Relaxed structures: P63/mmc Re(10-10) on C2/c Li3TaO4(001)

6 cells of Re(10-10) on 2 of Li3TaO4(001), with [1-210] along [100]; the film is strained by +2.1% and −4.9% in the plane and +1.5% along its normal. The learned potential PET-MAD placed the film on the substrate, for up to three pairs of terminations. DFT then relaxed up to 6 Å on each side of the interface, with the rest of the substrate held and the rest of the film rigid, and the same atoms of each slab alone.

The interface (Li60O80Re60Ta20), relaxed in r2SCAN+rVV10:
220
Lattice="5.9516 5.9714 0 -5.9912 5.9714 0 0 0 44.8" pbc="T T F"
O -2.341 5.465 6.596
O 3.631 5.465 6.596
O 0.967 1.977 6.671
O 0.948 7.949 6.671
Li -0.744 0.831 6.802
Li -0.764 6.803 6.802
Li 2.076 3.593 6.891
Li -0.892 4.143 6.902
Li 2.057 9.565 6.891
Li -0.911 10.114 6.902
O -5.174 5.197 7.034
O 0.797 5.197 7.034
Ta -3.845 6.519 7.091
Ta 2.126 6.519 7.091
O -2.349 8.183 7.111
O 3.622 8.183 7.111
Li 0.748 2.277 8.924
Li 0.728 8.248 8.924
Ta -2.023 2.307 9.008
O -0.812 3.726 8.97
Li 0.451 5.229 9.045
O -3.658 6.741 8.975
O 2.314 6.741 8.975
Ta -2.043 8.278 9.008
O -0.832 9.697 8.97
Li 0.431 11.2 9.045
O -0.793 0.869 9.092
O -3.654 3.642 9.139
O 2.318 3.642 9.139
O -0.812 6.841 9.092
Li -2.142 5.285 9.218
Li 3.829 5.284 9.218
O 0.794 5.15 11.048
Li -3.842 6.729 11.044
Li 2.13 6.729 11.044
O -2.369 8.306 11.004
O 3.602 8.306 11.004
O 0.774 11.122 11.048
Li -0.503 0.767 11.095
Ta 2.029 3.725 11.1
Li -0.523 6.738 11.095
Ta 2.009 9.696 11.1
O 0.797 2.309 11.165
Li -0.767 3.742 11.214
O -2.329 5.137 11.204
O 3.643 5.137 11.204
O 0.777 8.28 11.165
Li -0.787 9.714 11.214
Li -2.251 2.259 13.061
O -3.647 3.819 13.066
O 2.324 3.819 13.066
O -0.829 6.665 13.108
O 5.142 6.665 13.108
Li -2.27 8.23 13.061
Li 0.752 1.988 13.157
Li -5.244 5.316 13.245
Li 0.727 5.316 13.245
Ta -2.254 5.432 13.164
Ta 3.718 5.433 13.164
O -3.678 6.667 13.211
O 2.294 6.667 13.211
Li 0.732 7.959 13.157
O -0.835 3.837 13.254
O -0.855 9.809 13.254
Li 2.236 3.648 15.135
O -2.173 5.127 15.125
O 3.798 5.127 15.125
Li 2.216 9.62 15.135
O 0.669 2.297 15.168
Ta -0.755 3.532 15.215
Li -3.76 6.976 15.223
Li 2.211 6.976 15.223
O 0.65 8.268 15.168
Ta -0.775 9.503 15.215
O -2.179 2.3 15.271
O 0.639 5.145 15.314
Li -0.758 6.706 15.318
Li 5.213 6.706 15.318
O -2.199 8.271 15.271
O 0.619 11.117 15.314
O -0.673 3.829 17.181
Li -2.239 5.22 17.177
Li 3.733 5.22 17.177
O -3.809 6.656 17.224
O 2.163 6.656 17.224
O -0.693 9.8 17.181
O -3.796 3.807 17.327
O 2.175 3.807 17.327
Ta -5.036 5.227 17.28
Ta 0.936 5.227 17.28
Li -2.519 8.221 17.272
Li 3.452 8.221 17.272
O -0.645 0.669 17.37
Li 0.829 2.236 17.36
O -0.665 6.641 17.37
Li 0.809 8.208 17.36
O 0.63 5.307 19.241
O 0.61 11.278 19.241
Li -3.487 3.726 19.338
Li -0.844 3.74 19.25
Li 2.484 3.726 19.338
Ta -0.97 6.72 19.33
Ta 5.001 6.72 19.33
O -2.21 8.14 19.283
O 3.761 8.14 19.283
Li -0.864 9.711 19.25
O 0.658 2.147 19.429
O -2.198 5.292 19.387
O 3.774 5.292 19.387
Li -3.768 6.727 19.434
Li 2.204 6.727 19.434
O 0.639 8.119 19.429
O -0.655 0.83 21.299
O 2.168 3.666 21.346
Li 0.698 5.241 21.339
O -0.689 6.805 21.297
Ta 0.744 2.436 21.398
Li -2.247 5.002 21.423
Li 3.745 4.966 21.377
Li -5.233 5.264 21.36
Ta 0.725 8.428 21.383
O -0.704 9.652 21.436
O 2.147 9.662 21.366
Li -2.247 2.327 21.479
O -0.689 3.665 21.453
O -3.833 6.829 21.548
O 2.135 6.845 21.461
Li -2.264 8.267 21.5
Li -0.783 6.688 23.336
O 0.77 8.114 23.33
O 0.786 2.176 23.367
Li 2.334 3.716 23.416
O 3.638 5.267 23.356
Ta 2.227 6.535 23.43
Li 5.174 6.651 23.355
Li -0.819 9.883 23.444
Li -3.713 3.706 23.527
Li -0.797 3.839 23.472
O -2.335 5.281 23.495
O 0.791 5.287 23.525
Ta -3.738 6.567 23.545
O -5.175 5.317 23.607
O -2.366 8.114 23.662
O 3.579 8.089 23.674
Li 0.797 2.56 25.253
Li 3.728 5.1 25.319
Li 0.597 8.204 25.253
O -0.916 9.588 25.339
O -0.942 3.484 25.422
Li -1.796 5.217 25.354
O 2.209 6.743 25.36
O -3.754 6.955 25.46
Li 0.872 5.32 25.629
Li 0.459 11.03 25.607
O 2.335 3.776 25.776
O -0.783 6.832 25.77
Ta 3.69 8.182 25.82
Ta -2.189 8.311 25.818
O 4.829 6.545 25.919
O 2.058 9.344 25.899
Re 2.453 4.041 27.816
Re -0.49 6.949 27.807
Re 4.571 6.025 27.9
Re 1.511 9.089 27.879
Re 0.531 2.03 28.076
Re -2.484 5.03 28.102
Re -1.97 2.531 28.75
Re 2.024 6.554 28.711
Re -2.942 7.55 28.739
Re -0.993 9.494 28.698
Re 0.05 4.552 28.76
Re -4.994 5.49 28.787
Re -0.476 1.048 30.344
Re 1.51 3.03 30.319
Re 3.493 5.016 30.324
Re -1.479 6.018 30.326
Re 0.495 8.002 30.314
Re -3.465 4.014 30.351
Re 1.012 5.522 31.105
Re 2.995 7.511 31.12
Re -1.993 8.501 31.111
Re -0.009 10.492 31.118
Re -0.977 3.53 31.176
Re -3.969 6.516 31.171
Re 2.507 4.03 32.747
Re 4.478 6.004 32.747
Re -0.485 7.016 32.748
Re 1.481 8.99 32.747
Re 0.52 2.033 32.764
Re -2.478 5.02 32.767
Re -1.968 2.533 33.536
Re 0.015 4.524 33.536
Re -4.964 5.519 33.536
Re 1.999 6.514 33.536
Re -2.98 7.509 33.536
Re -0.996 9.5 33.536
Re -0.473 1.04 35.16
Re 1.511 3.03 35.16
Re -3.468 4.025 35.16
Re 3.495 5.021 35.16
Re -1.484 6.016 35.16
Re 0.499 8.006 35.16
Re -0.976 3.529 35.989
Re 1.008 5.519 35.989
Re -3.971 6.514 35.989
Re 2.992 7.51 35.989
Re -1.988 8.505 35.989
Re -0.004 10.495 35.989
Re 0.523 2.038 37.585
Re 2.507 4.028 37.585
Re -2.473 5.023 37.585
Re 4.491 6.019 37.585
Re -0.489 7.014 37.585
Re 1.495 9.004 37.585
Re -1.969 2.534 38.255
Re 0.015 4.524 38.255
Re -4.965 5.519 38.255
Re 1.998 6.515 38.255
Re -2.981 7.51 38.255
Re -0.997 9.5 38.255

The strained slab of P63/mmc Re(10-10) alone (Re60), relaxed in r2SCAN+rVV10:
60
Lattice="5.9516 5.9714 0 -5.9912 5.9714 0 0 0 24" pbc="T T F"
Re 0.59 2.1 6.945
Re 2.574 4.091 6.945
Re -2.405 5.086 6.945
Re 4.558 6.081 6.945
Re -0.422 7.076 6.945
Re 1.562 9.067 6.945
Re -1.899 2.599 7.573
Re 0.085 4.589 7.573
Re -4.895 5.584 7.573
Re 2.068 6.579 7.573
Re -2.911 7.575 7.573
Re -0.927 9.565 7.573
Re -0.402 1.105 9.223
Re 1.582 3.095 9.223
Re -3.398 4.091 9.223
Re 3.566 5.086 9.223
Re -1.414 6.081 9.223
Re 0.57 8.072 9.223
Re -0.908 3.594 9.985
Re 1.076 5.584 9.985
Re -3.903 6.579 9.985
Re 3.06 7.574 9.985
Re -1.92 8.57 9.985
Re 0.064 10.56 9.985
Re 0.59 2.1 11.63
Re 2.574 4.091 11.63
Re -2.406 5.086 11.63
Re 4.558 6.081 11.63
Re -0.422 7.077 11.63
Re 1.562 9.067 11.63
Re -1.9 2.598 12.393
Re 0.084 4.588 12.393
Re -4.895 5.583 12.393
Re 2.068 6.579 12.393
Re -2.911 7.574 12.393
Re -0.928 9.564 12.393
Re -0.404 1.104 14.018
Re 1.58 3.095 14.018
Re -3.399 4.09 14.018
Re 3.564 5.085 14.018
Re -1.416 6.08 14.018
Re 0.568 8.071 14.018
Re -0.907 3.594 14.846
Re 1.077 5.584 14.846
Re -3.903 6.579 14.846
Re 3.061 7.574 14.846
Re -1.919 8.57 14.846
Re 0.065 10.56 14.846
Re 0.592 2.102 16.442
Re 2.576 4.093 16.442
Re -2.404 5.088 16.442
Re 4.559 6.083 16.442
Re -0.42 7.078 16.442
Re 1.564 9.069 16.442
Re -1.9 2.598 17.113
Re 0.083 4.589 17.113
Re -4.896 5.584 17.113
Re 2.067 6.579 17.113
Re -2.912 7.575 17.113
Re -0.928 9.565 17.113

The interface (Li60O80Re60Ta20), relaxed in r2SCAN+rVV10:
220
Lattice="5.9516 5.9714 0 -5.9912 5.9714 0 0 0 46.08" pbc="T T F"
O -0.949 3.635 7.12
O -0.969 9.607 7.12
O -3.479 6.938 7.164
O 2.492 6.938 7.164
Li 0.892 2.075 7.325
Li 0.873 8.047 7.325
Li 0.328 5.115 7.401
Li -2.321 5.215 7.372
Li 3.65 5.215 7.372
Li 0.308 11.086 7.401
O -0.701 0.812 7.529
O -0.721 6.783 7.529
Ta -2.029 2.138 7.594
O -3.65 3.66 7.607
O 2.321 3.66 7.607
Ta -2.049 8.109 7.594
Li -3.846 6.714 9.446
Li 2.125 6.714 9.446
Li -0.452 0.715 9.545
O -2.255 2.321 9.476
Ta 2.016 3.764 9.504
O 0.756 5.145 9.463
Li -0.472 6.687 9.545
O -2.275 8.293 9.476
Ta 1.996 9.735 9.504
O 0.736 11.117 9.463
O 0.841 2.291 9.599
O -2.344 5.139 9.636
O 3.627 5.139 9.636
O 0.821 8.263 9.599
Li -0.775 3.753 9.69
Li -0.795 9.725 9.69
O -3.632 3.819 11.502
O 2.339 3.819 11.502
O -0.824 6.645 11.542
O 5.147 6.645 11.542
Li -2.291 8.23 11.542
Li 3.681 8.23 11.542
Li 0.757 1.998 11.588
Ta -2.261 5.429 11.598
Ta 3.711 5.429 11.598
Li 0.737 7.97 11.588
O -0.828 3.833 11.697
Li -5.246 5.319 11.707
Li 0.726 5.319 11.707
O -3.675 6.668 11.657
O 2.296 6.668 11.657
O -0.848 9.804 11.697
O 0.669 2.297 13.604
Li 2.236 3.648 13.571
O -2.173 5.127 13.562
O 3.798 5.127 13.562
O 0.65 8.268 13.604
Li 2.216 9.62 13.571
O -2.179 2.3 13.708
Ta -0.755 3.532 13.652
Li -3.76 6.976 13.659
Li 2.211 6.976 13.659
O -2.199 8.271 13.708
Ta -0.775 9.503 13.652
O 0.639 5.145 13.75
Li -0.758 6.706 13.755
Li 5.213 6.706 13.755
O 0.619 11.117 13.75
O -0.673 3.829 15.617
Li -2.239 5.22 15.613
Li 3.733 5.22 15.613
O -0.693 9.8 15.617
Ta -5.036 5.227 15.716
Ta 0.936 5.227 15.716
O -3.809 6.656 15.66
O 2.163 6.656 15.66
Li -2.519 8.221 15.709
Li 3.452 8.221 15.709
O -0.645 0.669 15.806
Li 0.829 2.236 15.797
O -3.796 3.807 15.763
O 2.175 3.807 15.763
O -0.665 6.641 15.806
Li 0.809 8.208 15.797
Li -0.844 3.74 17.687
O 0.63 5.307 17.677
O -2.21 8.14 17.72
O 3.761 8.14 17.72
Li -0.864 9.711 17.687
O 0.61 11.278 17.677
Li -3.487 3.726 17.775
Li 2.484 3.726 17.775
O -2.198 5.292 17.823
O 3.774 5.292 17.823
Ta -0.97 6.72 17.767
Ta 5.001 6.72 17.767
O 0.658 2.147 17.866
Li -3.768 6.727 17.87
Li 2.204 6.727 17.87
O 0.639 8.119 17.866
O -0.654 0.831 19.733
Li -5.248 5.242 19.729
Li 0.723 5.242 19.729
O -0.674 6.802 19.733
Ta 0.74 2.445 19.832
O 2.164 3.676 19.776
Li -2.246 4.971 19.824
Li 3.725 4.971 19.824
Ta 0.72 8.416 19.832
O 2.144 9.648 19.776
Li -2.251 2.328 19.912
O -0.685 3.679 19.879
O -3.833 6.82 19.922
O 2.139 6.82 19.922
Li -2.271 8.299 19.912
O -0.704 9.651 19.879
O 0.806 2.146 21.795
O 3.64 5.272 21.844
Li -0.771 6.628 21.793
Li 5.206 6.642 21.794
O 0.789 8.113 21.788
Li -0.766 3.943 21.903
O -5.178 5.291 21.941
O -2.333 5.27 21.853
O 0.797 5.288 21.948
Ta -3.75 6.522 21.889
Ta 2.222 6.522 21.889
Li -0.79 9.922 21.884
Li -3.717 3.715 21.96
Li 2.243 3.711 21.96
O -2.382 8.12 22.004
O 3.605 8.127 22.01
Li 0.702 8.217 23.726
Li 0.755 2.247 23.794
Li 3.85 5.186 23.837
O 2.284 6.813 23.836
O -0.862 9.601 23.847
O -0.829 3.646 23.928
Li -2.159 5.189 23.893
O -3.687 6.803 23.85
Ta -2.056 2.217 24.026
Li 0.508 5.221 23.984
Ta -2.088 8.182 24.024
Li 0.488 11.194 23.965
O 2.293 3.641 24.145
O -0.837 6.767 24.072
O 5.136 6.765 24.069
O 2.278 9.623 24.117
O 0.87 5.266 25.924
O 3.544 8.231 25.921
O -2.341 8.311 25.937
O 0.601 10.991 25.92
Ta 2.147 3.953 26.106
Li 5.188 6.336 26.072
Li -0.389 6.719 26.053
Ta 1.929 9.732 26.069
Li 2.28 6.787 26.382
O 3.656 5.153 26.524
O 0.76 8.225 26.526
Li -0.886 9.589 26.51
Li -0.908 3.593 26.614
Li -3.587 6.862 26.635
O -2.607 4.926 26.721
O 0.992 2.541 26.777
Re 3.755 5.234 28.617
Re 0.817 8.256 28.624
Re -3.112 4.309 28.704
Re 1.728 3.169 28.759
Re -0.205 1.249 28.915
Re -1.197 6.247 28.933
Re 1.244 5.624 29.533
Re 3.174 7.654 29.528
Re -1.819 8.684 29.548
Re 0.195 10.614 29.511
Re -0.784 3.692 29.622
Re -3.754 6.636 29.621
Re 2.796 4.259 31.136
Re 4.754 6.214 31.137
Re -0.197 7.237 31.128
Re 1.779 9.234 31.129
Re 0.802 2.252 31.182
Re -2.199 5.232 31.198
Re 2.254 6.725 31.923
Re -0.725 9.693 31.924
Re -1.714 2.708 31.957
Re 0.283 4.733 31.96
Re -4.725 5.709 31.959
Re -2.707 7.713 31.96
Re -0.192 1.258 33.586
Re 1.799 3.251 33.569
Re -3.188 4.239 33.581
Re 3.769 5.231 33.569
Re -1.2 6.237 33.584
Re 0.786 8.229 33.563
Re -0.701 3.739 34.353
Re 1.283 5.729 34.353
Re -3.697 6.725 34.353
Re 3.267 7.72 34.353
Re -1.713 8.715 34.353
Re 0.271 10.706 34.353
Re 0.794 2.245 35.977
Re 2.778 4.236 35.977
Re -2.201 5.231 35.977
Re 4.762 6.226 35.977
Re -0.217 7.222 35.977
Re 1.767 9.212 35.977
Re -1.692 2.744 36.805
Re 0.291 4.735 36.805
Re -4.688 5.73 36.805
Re 2.275 6.725 36.805
Re -2.704 7.72 36.805
Re -0.72 9.711 36.805
Re -0.194 1.253 38.401
Re 1.79 3.243 38.401
Re -3.189 4.239 38.401
Re 3.774 5.234 38.401
Re -1.205 6.229 38.401
Re 0.778 8.22 38.401
Re -0.702 3.74 39.072
Re 1.282 5.73 39.072
Re -3.697 6.725 39.072
Re 3.266 7.721 39.072
Re -1.714 8.716 39.072
Re 0.27 10.706 39.072
